Relaxed surfaces of Pt4Si7 (Pnma)

Miller indices refer to the conventional cell with roughly a = 37.8 Å, b = 3.0 Å, c = 6.0 Å. A slab's termination, or an adsorbate's site, needn't be the most stable one. Unless it was free, the lattice is the bulk crystal's, which may come from another functional.

A (810) slab (80 Pt and 140 Si atoms), relaxed in r2SCAN with the first 68 atoms held:
220
Lattice="6.062 0 0 0 45.3928 0 0 0 26.4072" pbc="T T F"
Si 1.999 6.348 11.029
Pt 1.227 14.871 11.037
Si 1.032 29.044 11.029
Pt 1.804 37.567 11.037
Si 3.549 9.449 11.201
Pt 4.229 17.939 11.187
Si 5.545 32.146 11.201
Pt 4.864 40.635 11.187
Si 2.009 12.545 11.369
Si 1.022 35.241 11.369
Si 3.534 15.6 11.512
Si 5.56 38.297 11.512
Si 2.529 19.648 12.3
Si 0.502 42.344 12.3
Si 5.04 0.007 12.443
Si 4.053 22.703 12.443
Si 0.517 3.102 12.611
Pt 1.833 17.309 12.625
Si 2.514 25.799 12.611
Pt 1.198 40.006 12.625
Si 5.03 6.204 12.783
Pt 4.835 20.377 12.775
Si 4.063 28.9 12.783
Pt 4.258 43.074 12.775
Pt 1.262 0.764 12.936
Pt 1.769 23.461 12.936
Si 0.511 9.312 12.96
Si 2.52 32.008 12.96
Pt 4.29 3.872 13.113
Si 5.041 12.379 13.11
Pt 4.803 26.569 13.113
Si 4.052 35.076 13.11
Si 0.33 15.416 13.24
Si 5.732 18.141 13.167
Si 2.701 38.113 13.24
Si 3.361 40.838 13.167
Pt 1.259 6.989 13.295
Si 1.021 21.178 13.297
Pt 1.772 29.685 13.295
Si 2.01 43.875 13.297
Si 3.542 1.55 13.448
Si 5.551 24.246 13.448
Pt 4.293 10.097 13.471
Pt 4.8 32.793 13.471
Si 1.999 4.657 13.624
Pt 1.227 13.18 13.632
Si 1.032 27.354 13.624
Pt 1.804 35.877 13.632
Si 3.549 7.759 13.796
Pt 4.229 16.248 13.782
Si 5.545 30.455 13.796
Pt 4.864 38.944 13.782
Si 2.009 10.854 13.965
Si 1.022 33.551 13.965
Si 3.534 13.91 14.107
Si 5.56 36.606 14.107
Si 2.529 17.957 14.895
Si 0.502 40.654 14.895
Si 4.053 21.012 15.038
Si 5.04 43.709 15.038
Si 0.517 1.412 15.206
Pt 1.833 15.619 15.22
Si 2.514 24.108 15.206
Pt 1.198 38.315 15.22
Si 5.03 4.513 15.378
Pt 4.835 18.686 15.371
Si 4.063 27.21 15.378
Pt 4.258 41.383 15.371
Pt 1.682 21.695 7.496
Pt 1.35 44.392 7.496
Pt 4.319 2.025 7.719
Si 0.428 19.623 7.711
Pt 4.774 24.721 7.719
Si 2.603 42.32 7.711
Si 0.548 1.256 7.855
Pt 1.2 5.164 7.948
Si 5.543 22.404 7.893
Si 2.483 23.952 7.855
Pt 1.831 27.861 7.948
Si 3.55 45.1 7.893
Si 2.124 2.938 8.043
Si 5.084 16.537 8.042
Si 0.907 25.635 8.043
Si 4.009 39.234 8.042
Si 4.978 4.334 8.099
Pt 4.271 8.26 8.15
Pt 1.185 17.378 8.139
Si 3.412 18.157 8.105
Si 4.115 27.031 8.099
Pt 4.822 30.956 8.15
Pt 1.847 40.074 8.139
Si 5.681 40.854 8.105
Si 3.398 6.02 8.241
Si 5.695 28.716 8.241
Si 0.488 7.454 8.271
Pt 1.167 11.343 8.294
Pt 4.297 14.348 8.326
Si 2.543 30.15 8.271
Pt 1.864 34.04 8.294
Pt 4.796 37.045 8.326
Si 2.075 9.122 8.389
Pt 4.291 20.286 8.416
Si 0.956 31.818 8.389
Pt 4.802 42.982 8.416
Si 4.956 10.549 8.452
Si 2.127 15.245 8.519
Si 4.137 33.245 8.452
Si 0.904 37.941 8.519
Si 3.348 12.181 8.603
Si 0.515 13.631 8.575
Si 5.745 34.877 8.603
Si 2.516 36.327 8.575
Si 2.481 21.512 9.675
Si 0.55 44.208 9.675
Si 5.057 1.741 9.936
Si 4.036 24.437 9.936
Pt 1.854 19.237 10.05
Pt 1.177 41.933 10.05
Si 0.484 4.754 10.159
Si 2.547 27.45 10.159
Pt 4.804 22.199 10.294
Pt 4.289 44.895 10.294
Pt 1.281 2.438 10.413
Si 5.031 7.82 10.355
Si 0.354 17.146 10.413
Si 5.631 19.828 10.424
Pt 1.75 25.134 10.413
Si 4.062 30.516 10.355
Si 2.677 39.843 10.413
Si 3.462 42.524 10.424
Si 0.508 10.931 10.528
Si 2.523 33.627 10.528
Pt 4.244 5.481 10.601
Si 5.005 14.023 10.586
Pt 4.849 28.177 10.601
Si 4.088 36.719 10.586
Si 2.078 0.176 10.763
Pt 1.277 8.602 10.769
Si 0.953 22.873 10.763
Pt 1.754 31.299 10.769
Si 3.508 3.183 10.916
Pt 4.275 11.701 10.93
Si 5.585 25.88 10.916
Pt 4.818 34.397 10.93
Si 0.477 7.678 15.491
Pt 1.787 21.857 15.477
Si 2.554 30.374 15.491
Pt 1.244 44.553 15.477
Pt 4.308 2.259 15.639
Si 5.109 10.685 15.644
Pt 4.785 24.955 15.639
Si 3.984 33.381 15.644
Pt 1.213 5.38 15.806
Si 1.057 19.535 15.821
Pt 1.818 28.077 15.806
Si 1.974 42.231 15.821
Si 5.554 22.627 15.879
Si 3.539 45.323 15.879
Pt 4.312 8.423 15.994
Si 0.431 13.73 15.984
Si 5.708 16.411 15.994
Pt 4.781 31.12 15.994
Si 2.6 36.426 15.984
Si 3.385 39.108 15.994
Si 2 3.041 16.052
Pt 1.258 11.359 16.113
Si 1.031 25.738 16.052
Pt 1.773 34.055 16.113
Si 3.515 6.108 16.248
Si 5.578 28.804 16.248
Pt 4.208 14.321 16.357
Pt 4.885 37.017 16.357
Si 2.026 9.12 16.471
Si 1.005 31.817 16.471
Si 3.581 12.046 16.732
Si 5.512 34.742 16.732
Si 5.547 19.927 17.833
Si 2.714 21.377 17.804
Si 3.546 42.623 17.833
Si 0.317 44.073 17.804
Si 3.935 18.313 17.888
Si 5.158 41.009 17.888
Si 1.925 0.313 17.955
Si 5.106 1.739 18.018
Pt 1.771 13.272 17.991
Si 1.106 23.009 17.955
Si 3.987 24.435 18.018
Pt 1.26 35.968 17.991
Si 3.519 3.407 18.137
Pt 1.765 19.209 18.081
Pt 4.895 22.214 18.113
Si 5.574 26.104 18.137
Pt 1.266 41.906 18.081
Pt 4.198 44.911 18.113
Si 0.367 4.841 18.166
Si 2.664 27.538 18.166
Pt 1.24 2.601 18.257
Si 1.947 6.527 18.308
Si 2.65 15.4 18.303
Pt 4.878 16.18 18.268
Pt 1.791 25.298 18.257
Si 1.084 29.223 18.308
Si 0.381 38.096 18.303
Pt 4.216 38.876 18.268
Si 5.155 7.923 18.364
Si 0.978 17.02 18.365
Si 3.938 30.619 18.364
Si 2.053 39.717 18.365
Pt 4.231 5.697 18.459
Si 0.519 11.154 18.514
Pt 4.862 28.393 18.459
Si 2.512 33.85 18.514
Si 3.579 9.605 18.552
Si 5.514 32.302 18.552
Pt 1.288 8.836 18.688
Si 5.634 13.934 18.696
Pt 1.743 31.532 18.688
Si 3.459 36.631 18.696
Pt 4.381 11.862 18.911
Pt 4.713 34.559 18.911

A (601) slab (48 Pt and 84 Si atoms), relaxed in r2SCAN:
132
Lattice="3.0973 0 0 0 52.6256 0 0 0 27.8529" pbc="T T F"
Si 2.323 35.206 7.751
Si 0.774 9.954 7.915
Si 0.774 13.504 7.908
Si 2.323 17.582 7.897
Si 0.774 47.55 8.052
Pt 2.323 37.556 8.175
Si 2.323 43.584 8.17
Si 0.774 2.929 8.605
Pt 2.323 11.739 8.613
Pt 0.774 41.837 8.562
Si 2.323 39.865 8.724
Si 2.323 25.581 8.846
Pt 0.774 15.85 8.902
Si 2.323 51.55 8.879
Si 0.774 21.606 8.96
Pt 2.323 45.836 8.963
Pt 2.323 19.761 9.298
Si 2.323 33.482 9.276
Pt 0.774 49.724 9.272
Si 2.323 6.936 9.37
Pt 2.323 1.221 9.536
Si 0.774 29.594 9.625
Pt 0.774 23.868 9.739
Pt 0.774 5.144 9.76
Si 0.774 37.725 9.933
Pt 2.323 9.2 9.987
Si 0.774 18.035 10.003
Pt 2.323 27.773 10.023
Si 2.323 48.023 10.127
Pt 0.774 31.882 10.285
Pt 0.774 13.284 10.484
Si 2.323 3.46 10.649
Pt 2.323 35.785 10.588
Si 2.323 15.173 10.669
Si 0.774 45.037 10.684
Pt 0.774 39.962 10.831
Si 0.774 42.672 10.776
Si 0.774 26.085 10.898
Si 2.323 11.429 11.072
Si 0.774 0.472 11.293
Si 0.774 34.125 11.386
Si 2.323 23.094 11.491
Si 0.774 50.755 11.52
Si 2.323 20.749 11.562
Si 0.774 8.602 11.782
Si 0.774 6.23 12.03
Si 2.323 31.158 12.064
Si 0.774 17.778 12.306
Si 2.323 28.806 12.296
Si 2.323 47.743 12.436
Pt 2.323 41.879 12.473
Si 2.323 39.197 12.566
Si 0.774 14.038 12.728
Si 2.323 36.819 12.787
Si 2.323 3.218 12.944
Pt 2.323 16.004 12.931
Pt 0.774 45.938 12.971
Si 0.774 25.789 13.194
Pt 0.774 19.99 13.32
Pt 2.323 50 13.283
Si 2.323 11.3 13.447
Si 2.323 44.095 13.423
Pt 0.774 1.426 13.534
Si 0.774 33.88 13.694
Pt 2.323 5.478 13.795
Pt 2.323 23.99 13.773
Pt 0.774 9.528 14.08
Pt 0.774 28.04 14.057
Si 2.323 52.264 14.158
Pt 2.323 32.092 14.319
Si 0.774 22.218 14.406
Si 0.774 42.049 14.43
Pt 2.323 13.528 14.533
Pt 0.774 36.144 14.57
Si 2.323 7.729 14.659
Pt 0.774 17.515 14.921
Si 0.774 30.3 14.909
Pt 2.323 40.206 14.882
Si 2.323 19.48 15.125
Si 0.774 49.325 15.065
Si 0.774 46.947 15.287
Si 0.774 38.401 15.417
Pt 0.774 44.265 15.38
Si 2.323 15.74 15.547
Si 0.774 4.712 15.557
Si 0.774 2.36 15.789
Si 2.323 27.288 15.823
Si 2.323 24.916 16.071
Si 0.774 12.769 16.291
Si 2.323 35.389 16.333
Si 0.774 10.424 16.362
Si 2.323 52.019 16.467
Si 2.323 33.046 16.56
Si 0.774 22.089 16.78
Si 2.323 7.433 16.955
Pt 2.323 46.182 17.022
Si 2.323 43.471 17.077
Si 0.774 18.345 17.184
Si 0.774 30.058 17.204
Si 2.323 41.106 17.169
Pt 0.774 50.358 17.264
Pt 2.323 20.235 17.369
Pt 2.323 1.636 17.568
Si 0.774 38.121 17.726
Pt 0.774 5.745 17.83
Si 2.323 15.483 17.849
Pt 0.774 24.318 17.866
Si 2.323 48.418 17.92
Pt 2.323 9.651 18.114
Pt 2.323 28.375 18.093
Si 2.323 3.924 18.228
Pt 0.774 32.297 18.317
Si 0.774 26.582 18.483
Si 0.774 0.037 18.577
Pt 0.774 13.757 18.555
Pt 2.323 36.419 18.581
Si 2.323 11.912 18.893
Pt 0.774 40.308 18.89
Si 0.774 7.937 19.007
Pt 2.323 17.668 18.951
Si 0.774 34.594 18.974
Si 0.774 46.278 19.129
Pt 0.774 21.779 19.24
Si 2.323 30.59 19.248
Pt 2.323 44.307 19.29
Si 0.774 42.56 19.683
Pt 0.774 48.588 19.678
Si 2.323 38.594 19.801
Si 2.323 20.014 19.945
Si 2.323 23.564 19.937
Si 0.774 15.936 19.956
Si 0.774 50.937 20.102

A (701) slab (48 Pt and 84 Si atoms), relaxed in r2SCAN:
132
Lattice="3.0973 0 0 0 56.9841 0 0 0 27.7219" pbc="T T F"
Si 2.323 36.456 7.781
Si 2.323 52.491 8.038
Si 0.774 32.394 8.111
Si 2.323 44.49 8.111
Si 0.774 4.14 8.426
Si 0.774 28.859 8.366
Si 0.774 40.544 8.527
Si 0.774 56.576 8.534
Si 0.774 48.542 8.609
Pt 2.323 30.697 8.948
Pt 0.774 34.809 8.916
Pt 2.323 38.731 9.012
Pt 2.323 54.776 9.04
Pt 0.774 42.851 9.139
Pt 2.323 46.76 9.141
Pt 0.774 50.872 9.11
Pt 0.774 1.827 9.169
Si 0.774 21.93 9.593
Si 0.774 13.903 9.652
Si 0.774 37.068 9.848
Si 0.774 53.177 10.04
Si 2.323 9.965 10.132
Si 2.323 17.965 10.143
Si 2.323 25.986 10.063
Si 0.774 45.138 10.129
Pt 2.323 4.002 10.399
Pt 2.323 28.287 10.517
Pt 0.774 24.229 10.591
Pt 0.774 8.263 10.687
Pt 2.323 12.276 10.716
Pt 0.774 16.179 10.71
Pt 2.323 20.294 10.668
Pt 0.774 32.383 10.696
Si 2.323 34.28 10.734
Si 2.323 1.339 10.881
Si 2.323 42.22 10.945
Si 2.323 50.27 10.92
Si 2.323 6.327 11.032
Si 2.323 39.891 11.194
Si 2.323 55.988 11.207
Si 2.323 47.951 11.322
Si 2.323 30.584 11.428
Si 2.323 22.61 11.594
Si 2.323 14.549 11.683
Si 0.774 36.998 12.163
Si 0.774 4.357 12.309
Si 0.774 27.829 12.348
Si 0.774 53.141 12.347
Si 0.774 45.042 12.444
Si 0.774 11.612 12.498
Si 0.774 19.693 12.472
Si 0.774 25.487 12.766
Si 0.774 9.28 12.863
Si 0.774 17.368 12.876
Si 0.774 33.31 12.875
Pt 2.323 35.283 12.926
Pt 2.323 2.554 13.043
Pt 0.774 39.276 13.006
Pt 0.774 55.458 13.035
Pt 0.774 6.607 13.096
Pt 0.774 47.35 13.137
Pt 2.323 51.407 13.083
Pt 2.323 43.294 13.151
Si 0.774 0.804 13.722
Si 2.323 30.65 13.803
Si 0.774 49.666 13.821
Si 2.323 22.561 13.901
Si 0.774 41.578 13.919
Si 2.323 14.439 14
Pt 2.323 8.636 14.626
Pt 0.774 20.82 14.639
Pt 2.323 24.877 14.585
Pt 0.774 28.933 14.57
Pt 0.774 12.689 14.679
Pt 2.323 16.77 14.687
Pt 2.323 32.951 14.716
Pt 0.774 36.944 14.796
Si 2.323 38.917 14.847
Si 2.323 54.859 14.846
Si 2.323 5.963 14.859
Si 2.323 46.74 14.956
Si 2.323 3.631 15.223
Si 2.323 27.185 15.278
Si 2.323 52.534 15.25
Si 2.323 10.886 15.413
Si 2.323 19.087 15.375
Si 2.323 44.398 15.374
Si 2.323 35.229 15.559
Si 0.774 0.694 16.039
Si 0.774 49.617 16.128
Si 0.774 41.643 16.294
Si 0.774 24.276 16.4
Si 0.774 16.239 16.515
Si 0.774 32.336 16.528
Si 0.774 8.916 16.69
Si 0.774 13.904 16.84
Si 0.774 21.957 16.802
Si 0.774 30.007 16.777
Pt 0.774 2.967 17.006
Pt 2.323 6.98 17.034
Si 0.774 37.948 16.987
Pt 2.323 39.844 17.026
Pt 2.323 56.048 17.012
Pt 2.323 47.998 17.131
Pt 0.774 51.933 17.054
Pt 0.774 43.94 17.204
Pt 0.774 11.242 17.323
Si 0.774 5.278 17.59
Si 2.323 27.089 17.593
Si 0.774 54.262 17.579
Si 2.323 19.05 17.682
Si 0.774 46.242 17.659
Si 2.323 35.159 17.874
Si 2.323 1.34 18.07
Si 2.323 50.297 18.129
Pt 2.323 13.416 18.553
Pt 2.323 21.356 18.612
Pt 0.774 25.467 18.581
Pt 2.323 29.377 18.583
Pt 0.774 17.451 18.682
Pt 0.774 33.496 18.71
Pt 2.323 37.418 18.805
Pt 0.774 41.53 18.774
Si 2.323 23.686 19.113
Si 2.323 15.651 19.188
Si 2.323 31.684 19.194
Si 2.323 11.103 19.295
Si 2.323 43.368 19.356
Si 0.774 27.737 19.611
Si 2.323 39.833 19.611
Si 0.774 19.736 19.684
Si 0.774 35.771 19.94

A (801) slab (48 Pt and 84 Si atoms), relaxed in r2SCAN with the first 52 atoms held:
132
Lattice="3.0973 0 0 0 61.6312 0 0 0 25.9794" pbc="T T F"
Si 0.774 59.464 10.812
Si 0.774 3.614 10.851
Si 2.323 33.099 10.881
Si 2.323 38.853 10.949
Si 0.774 51.399 11.289
Si 2.323 25.007 11.388
Si 2.323 30.788 11.427
Si 0.774 57.152 11.358
Si 2.323 8.815 11.56
Si 0.774 44.174 11.798
Si 0.774 49.086 11.796
Si 2.323 17.128 11.903
Si 2.323 22.691 11.912
Si 2.323 0.734 12.024
Pt 0.774 15.174 11.96
Si 0.774 36.011 12.091
Pt 2.323 11.174 12.195
Pt 0.774 7.168 12.447
Pt 0.774 46.488 12.352
Si 2.323 54.284 12.521
Si 0.774 27.907 12.589
Pt 2.323 42.444 12.551
Pt 2.323 3.114 12.7
Pt 0.774 38.383 12.761
Si 2.323 13.526 12.933
Si 0.774 19.864 13.046
Pt 2.323 34.334 13.017
Pt 0.774 60.688 12.962
Pt 2.323 56.638 13.219
Pt 0.774 30.276 13.279
Si 2.323 5.483 13.39
Pt 0.774 52.578 13.429
Pt 2.323 26.222 13.532
Si 0.774 40.738 13.459
Pt 2.323 48.533 13.628
Pt 0.774 22.216 13.785
Si 2.323 59.011 13.888
Pt 2.323 18.217 14.019
Si 0.774 32.657 13.956
Si 0.774 10.699 14.068
Si 0.774 16.263 14.076
Si 2.323 45.936 14.183
Si 2.323 50.848 14.181
Si 0.774 24.575 14.42
Si 0.774 2.602 14.553
Si 0.774 8.384 14.592
Si 2.323 37.869 14.622
Si 2.323 43.623 14.69
Si 0.774 56.169 15.03
Si 0.774 0.291 15.099
Si 2.323 29.777 15.128
Si 2.323 35.558 15.168
Si 0.774 61.511 7.795
Si 2.323 35.172 7.86
Si 0.774 43.84 7.91
Si 2.323 3.937 8.119
Si 2.323 12.068 8.169
Si 0.774 39.278 8.201
Si 2.323 27.11 8.35
Si 0.774 53.49 8.259
Pt 0.774 10.219 8.353
Pt 2.323 6.237 8.626
Si 2.323 57.592 8.575
Pt 0.774 2.205 8.714
Si 0.774 31.239 8.666
Pt 0.774 41.534 8.715
Si 2.323 19.063 8.757
Pt 2.323 37.516 8.797
Pt 0.774 33.592 9.044
Si 2.323 49.581 9.03
Pt 2.323 59.933 8.976
Si 0.774 23.188 9.137
Si 2.323 8.546 9.207
Pt 0.774 55.845 9.227
Pt 2.323 29.476 9.291
Si 0.774 15.159 9.396
Pt 2.323 51.927 9.466
Pt 0.774 25.529 9.552
Si 2.323 0.645 9.747
Pt 0.774 47.919 9.729
Pt 2.323 21.424 9.788
Si 0.774 35.947 9.811
Pt 2.323 43.716 9.865
Pt 0.774 17.528 10.045
Pt 2.323 13.436 10.213
Si 2.323 54.256 10.229
Si 0.774 11.46 10.348
Si 0.774 27.887 10.301
Si 2.323 46.058 10.335
Si 0.774 5.94 10.357
Si 2.323 41.137 10.452
Si 0.774 19.848 10.746
Si 2.323 13.543 15.234
Si 0.774 53.885 15.527
Si 2.323 21.931 15.632
Si 2.323 27.45 15.622
Si 0.774 48.964 15.645
Si 2.323 5.503 15.679
Pt 0.774 19.954 15.767
Si 0.774 40.765 15.75
Pt 2.323 15.863 15.935
Pt 0.774 51.305 16.114
Pt 0.774 11.967 16.191
Si 0.774 32.746 16.232
Pt 2.323 47.103 16.25
Si 2.323 59.075 16.169
Pt 2.323 7.862 16.428
Pt 0.774 43.095 16.513
Si 2.323 18.232 16.583
Pt 0.774 3.915 16.689
Si 2.323 10.203 16.843
Si 0.774 24.844 16.773
Pt 2.323 39.177 16.752
Si 0.774 45.441 16.95
Pt 2.323 61.43 16.936
Pt 0.774 35.089 17.004
Si 0.774 14.327 17.222
Pt 0.774 57.506 17.183
Si 2.323 2.152 17.314
Pt 2.323 31.186 17.265
Pt 2.323 53.488 17.265
Pt 0.774 27.153 17.354
Si 0.774 37.43 17.405
Si 0.774 6.28 17.629
Pt 2.323 23.172 17.626
Si 2.323 41.532 17.72
Si 0.774 21.322 17.81
Si 2.323 55.744 17.778
Si 0.774 29.453 17.861
Si 2.323 51.181 18.069
Si 0.774 59.85 18.12
Si 2.323 33.511 18.185

A (601) slab (48 Pt and 84 Si atoms), relaxed in r2SCAN:
132
Lattice="3.0973 0 0 0 52.6256 0 0 0 29.2784" pbc="T T F"
Si 0.774 43.7 7.7
Si 0.774 14.134 8.603
Si 0.774 17.681 8.631
Si 2.323 21.768 8.614
Si 2.323 47.791 8.721
Si 0.774 51.741 8.665
Pt 2.323 42.149 8.845
Pt 0.774 45.957 9.033
Si 0.774 7.119 9.303
Pt 2.323 15.921 9.335
Si 2.323 3.123 9.521
Pt 0.774 20.036 9.617
Si 2.323 29.781 9.551
Pt 2.323 50.001 9.594
Si 0.774 25.801 9.666
Pt 0.774 1.298 9.921
Si 2.323 44.258 9.87
Pt 2.323 23.95 10.008
Si 2.323 11.129 10.081
Si 2.323 37.8 10.104
Pt 2.323 5.407 10.232
Si 0.774 33.802 10.37
Pt 0.774 9.33 10.469
Pt 0.774 28.06 10.452
Pt 2.323 13.39 10.71
Si 0.774 22.225 10.715
Si 0.774 41.88 10.749
Si 2.323 52.202 10.739
Pt 2.323 31.973 10.753
Pt 0.774 36.093 11.046
Pt 0.774 17.469 11.204
Si 2.323 7.641 11.349
Pt 2.323 40.038 11.299
Si 0.774 49.189 11.29
Si 2.323 19.359 11.385
Si 0.774 46.819 11.408
Si 0.774 30.275 11.61
Pt 0.774 44.117 11.739
Si 2.323 15.614 11.793
Si 0.774 4.655 11.982
Si 0.774 38.35 12.141
Si 0.774 2.311 12.174
Si 2.323 27.285 12.2
Si 2.323 24.942 12.271
Si 0.774 12.786 12.496
Si 0.774 10.415 12.74
Si 2.323 35.338 12.797
Si 0.774 21.967 13.018
Si 2.323 32.993 13.017
Si 2.323 51.929 13.047
Pt 2.323 46.076 13.193
Si 0.774 18.226 13.447
Si 2.323 43.366 13.485
Si 2.323 7.397 13.645
Pt 2.323 20.192 13.645
Si 2.323 41.011 13.565
Pt 0.774 50.111 13.561
Pt 2.323 1.559 13.939
Si 0.774 29.988 13.911
Pt 0.774 24.181 14.029
Si 2.323 48.28 14.138
Pt 0.774 5.598 14.238
Si 2.323 15.487 14.167
Si 0.774 38.091 14.447
Pt 2.323 9.659 14.499
Pt 2.323 28.186 14.482
Si 2.323 3.807 14.832
Pt 0.774 13.711 14.797
Pt 0.774 32.239 14.779
Pt 2.323 36.3 15.041
Si 0.774 26.411 15.112
Si 0.774 46.244 15.141
Pt 2.323 17.717 15.249
Pt 0.774 40.339 15.34
Si 2.323 11.909 15.367
Pt 0.774 21.705 15.633
Si 0.774 34.501 15.634
Si 0.774 0.887 15.714
Pt 2.323 44.412 15.717
Si 2.323 23.672 15.832
Si 0.774 51.158 15.793
Pt 0.774 48.448 16.086
Si 0.774 42.594 16.232
Si 0.774 8.905 16.262
Si 2.323 19.931 16.261
Si 0.774 6.559 16.481
Si 2.323 31.482 16.539
Si 2.323 29.112 16.783
Si 0.774 16.956 17.008
Si 2.323 3.548 17.138
Si 0.774 14.612 17.079
Si 2.323 39.587 17.104
Si 2.323 37.242 17.296
Si 0.774 26.284 17.486
Pt 2.323 50.406 17.539
Si 2.323 11.623 17.669
Si 0.774 22.539 17.893
Si 0.774 34.257 17.929
Si 2.323 47.705 17.871
Pt 0.774 1.86 17.98
Si 2.323 45.335 17.989
Pt 2.323 24.429 18.074
Pt 2.323 5.805 18.232
Si 2.323 0.017 18.53
Pt 0.774 9.925 18.526
Si 0.774 42.321 18.54
Si 2.323 19.673 18.563
Pt 0.774 28.508 18.569
Pt 2.323 13.837 18.826
Pt 2.323 32.568 18.809
Si 2.323 8.096 18.909
Pt 0.774 36.49 19.046
Si 0.774 4.098 19.175
Si 0.774 30.769 19.197
Pt 0.774 17.948 19.27
Pt 2.323 40.6 19.357
Si 0.774 50.265 19.408
Si 2.323 16.097 19.612
Si 0.774 12.117 19.728
Pt 2.323 21.862 19.661
Pt 0.774 44.523 19.685
Si 0.774 38.775 19.757
Pt 0.774 25.977 19.944
Si 2.323 34.778 19.976
Pt 2.323 48.566 20.246
Pt 0.774 52.375 20.433
Si 2.323 24.216 20.647
Si 2.323 42.783 20.614
Si 0.774 46.733 20.558
Si 0.774 20.129 20.664
Si 2.323 27.764 20.675
Si 2.323 50.823 21.579

A (201) slab (64 Pt and 112 Si atoms), relaxed in r2SCAN with the first 70 atoms held:
176
Lattice="6.1947 0 0 0 39.9188 0 0 0 25.8578" pbc="T T F"
Pt 0.774 36.948 10.842
Pt 3.872 36.948 10.842
Pt 2.323 8.494 10.902
Pt 5.42 8.494 10.902
Si 2.323 20.748 10.974
Si 5.42 20.748 10.974
Si 2.323 38.809 11.034
Si 5.42 38.809 11.034
Si 0.774 10.418 11.07
Si 3.872 10.418 11.07
Pt 0.774 17.143 11.326
Pt 3.872 17.143 11.326
Si 0.774 1.793 11.527
Si 3.872 1.793 11.527
Si 2.323 13.454 11.728
Si 5.42 13.454 11.728
Si 0.774 26.893 11.652
Si 3.872 26.893 11.652
Pt 2.323 23.208 11.975
Pt 5.42 23.208 11.975
Si 2.323 29.885 12.306
Si 5.42 29.885 12.306
Pt 0.774 31.792 12.483
Pt 3.872 31.792 12.483
Pt 2.323 3.441 12.579
Pt 5.42 3.441 12.579
Si 2.323 15.672 12.576
Si 5.42 15.672 12.576
Si 2.323 33.707 12.65
Si 5.42 33.707 12.65
Si 0.774 5.35 12.701
Si 3.872 5.35 12.701
Pt 2.323 0.484 12.886
Pt 5.42 0.484 12.886
Pt 0.774 11.989 12.972
Pt 3.872 11.989 12.972
Si 0.774 18.698 13.227
Si 3.872 18.698 13.227
Si 0.774 36.748 13.299
Si 3.872 36.748 13.299
Si 2.323 8.326 13.352
Si 5.42 8.326 13.352
Pt 2.323 20.619 13.436
Pt 5.42 20.619 13.436
Si 2.323 24.811 13.733
Si 5.42 24.811 13.733
Si 0.774 22.473 13.786
Si 3.872 22.473 13.786
Pt 0.774 26.664 14.084
Pt 3.872 26.664 14.084
Si 2.323 10.536 14.22
Si 5.42 10.536 14.22
Si 0.774 38.957 14.167
Si 3.872 38.957 14.167
Si 2.323 28.585 14.292
Si 5.42 28.585 14.292
Pt 2.323 35.295 14.548
Pt 5.42 35.295 14.548
Pt 0.774 6.88 14.634
Pt 3.872 6.88 14.634
Si 2.323 2.014 14.819
Si 5.42 2.014 14.819
Pt 0.774 3.923 14.941
Pt 3.872 3.923 14.941
Si 0.774 13.577 14.87
Si 3.872 13.577 14.87
Si 0.774 31.612 14.944
Si 3.872 31.612 14.944
Pt 2.323 15.491 15.037
Pt 5.42 15.491 15.037
Si 3.847 20.927 7.694
Si 3.813 16.902 7.81
Pt 5.199 18.838 7.813
Pt 2.476 18.867 7.806
Si 2.387 22.875 7.768
Si 5.369 22.855 7.766
Si 0.727 20.512 8.028
Si 2.442 6.407 8.088
Si 3.953 10.03 8.148
Si 5.542 1.078 8.207
Pt 6.111 9.313 8.213
Si 0.751 17.34 8.178
Si 1.015 37.455 8.235
Pt 3.291 37.857 8.176
Si 2.146 8.674 8.319
Si 5.597 7.044 8.408
Pt 0.775 24.793 8.413
Pt 3.872 24.846 8.407
Si 3.745 35.592 8.371
Si 0.688 35.259 8.587
Si 5.374 38.771 8.572
Si 2.297 26.525 8.772
Si 5.447 26.525 8.77
Si 2.604 0.13 8.936
Pt 5.155 33.717 8.948
Pt 0.704 5.143 8.995
Pt 4.179 5.185 8.973
Si 0.556 11.543 8.986
Pt 2.424 33.68 8.961
Pt 1.148 2.061 9.204
Pt 3.781 2.196 9.197
Si 3.769 11.98 9.255
Pt 2.052 13.536 9.39
Pt 5.498 13.6 9.388
Si 0.726 15.493 9.52
Si 3.869 29.766 9.547
Si 3.77 15.304 9.574
Pt 0.776 22.184 9.72
Pt 3.864 22.233 9.787
Si 3.83 32.022 9.977
Si 0.692 32.387 9.98
Si 5.564 3.47 10.117
Si 0.764 30.132 10.13
Si 2.42 3.968 10.179
Si 2.343 18.581 10.162
Si 5.385 18.581 10.165
Pt 2.247 28.292 10.372
Pt 5.49 28.289 10.374
Si 0.807 6.665 10.795
Si 3.877 6.669 10.775
Si 0.774 24.66 10.786
Si 3.871 24.675 10.788
Si 2.32 35.114 10.825
Si 5.396 35.123 10.826
Si 0.745 17.32 15.074
Si 3.863 17.32 15.063
Pt 3.868 24.088 15.458
Pt 0.756 24.014 15.588
Si 0.768 33.817 15.716
Si 3.87 33.821 15.716
Si 2.269 20.304 15.938
Si 5.354 20.51 15.918
Si 5.428 5.525 15.985
Si 2.32 5.58 15.981
Pt 2.418 30.127 16.156
Pt 5.312 30.07 16.168
Si 5.385 37.103 16.315
Si 0.844 8.597 16.448
Si 3.834 28.137 16.371
Si 0.793 28.378 16.448
Si 2.294 36.877 16.431
Pt 5.317 10.324 16.535
Pt 0.892 38.83 16.505
Pt 3.678 38.844 16.505
Si 3.975 8.335 16.59
Pt 2.602 10.311 16.56
Si 0.897 11.863 16.603
Si 5.367 0.585 16.66
Si 2.394 22.565 16.719
Si 5.278 22.651 16.834
Si 2.219 0.916 16.87
Si 4.085 12.36 16.909
Pt 0.524 18.805 16.889
Pt 3.965 18.798 16.888
Si 0.789 26.18 17.074
Si 2.223 17.26 17.29
Si 1.096 3.355 17.4
Si 3.796 3.567 17.397
Si 5.289 16.879 17.464
Pt 4.791 14.587 17.678
Si 2.546 15.072 17.663
Si 0.704 13.766 17.757
Pt 2.369 24.688 17.817
Pt 5.35 24.771 17.844
Si 2.317 31.834 17.801
Si 5.388 31.662 17.892
Si 3.816 26.447 17.977
Si 2.295 35.213 18.028
Si 5.41 35.418 17.953
Pt 0.648 33.532 18.102
Pt 3.963 33.556 18.115
Pt 5.462 2.226 18.257
Pt 5.56 5.089 18.261
Pt 2.298 5.385 18.298
Si 0.659 7.094 18.343
Si 4.094 6.93 18.467
